Relaxed point defects in PtGaGe (F-43m)

Each is one defect in a periodic cell, named by the atoms that it adds and removes. Nearby atoms may have rearranged, and its site needn't be the most stable one. Unless it was free, the lattice is the bulk crystal's, which may come from another functional.

One interstitial H atom (Ga16Ge16HPt16), relaxed in r2SCAN with the lattice free:
49
Lattice="5.9687 5.9845 -5.9692 5.9549 5.9951 5.966 5.9673 -5.9968 5.9556" pbc="T T T"
Ga 7.45 7.468 -4.468
Ge 4.478 4.483 -1.511
Ga 7.449 4.48 -1.506
Ge 7.445 7.474 -1.503
Pt 11.883 -0.025 0.012
Pt 2.987 2.997 -0.014
Pt 8.941 2.973 -0.032
Pt 5.961 5.98 -0.011
Pt 8.936 8.977 -0.028
Ga 10.465 4.463 1.429
Ge 10.45 7.475 1.443
Ge 4.468 1.48 1.455
Ga 7.444 1.481 1.454
Ge 10.426 1.495 1.467
Ga 4.469 4.492 1.472
Ge 7.448 4.459 1.452
Ga 10.412 10.451 1.481
Pt 8.953 -0.015 2.941
Pt 5.942 2.972 2.941
Pt 9.009 5.963 2.884
Pt 2.976 -0.01 2.957
Pt 11.926 2.972 2.952
Pt 11.92 8.976 2.956
H 7.826 6.025 4.07
Ge 4.461 -1.505 4.448
Ga 7.458 -1.466 4.436
Ga 4.458 1.486 4.45
Ge 7.456 1.46 4.437
Ge 10.441 4.458 4.445
Ga 13.4 4.479 4.445
Ga 10.422 7.491 4.442
Ge 13.396 7.472 4.447
Ga 16.362 7.467 4.443
Ga 10.44 1.481 4.45
Ge 7.302 -4.31 4.592
Ga 7.321 4.304 4.572
Pt 5.968 -0.004 5.925
Pt 11.904 5.98 5.932
Pt 8.951 2.972 5.952
Ge 7.446 -1.505 7.432
Ga 7.444 1.485 7.436
Ge 10.438 1.479 7.425
Ga 13.418 1.494 7.427
Ge 7.441 4.488 7.447
Ga 10.422 4.491 7.425
Ge 13.404 4.482 7.414
Pt 8.937 -0.011 8.918
Pt 11.907 2.996 8.906
Ge 10.414 -1.508 10.407
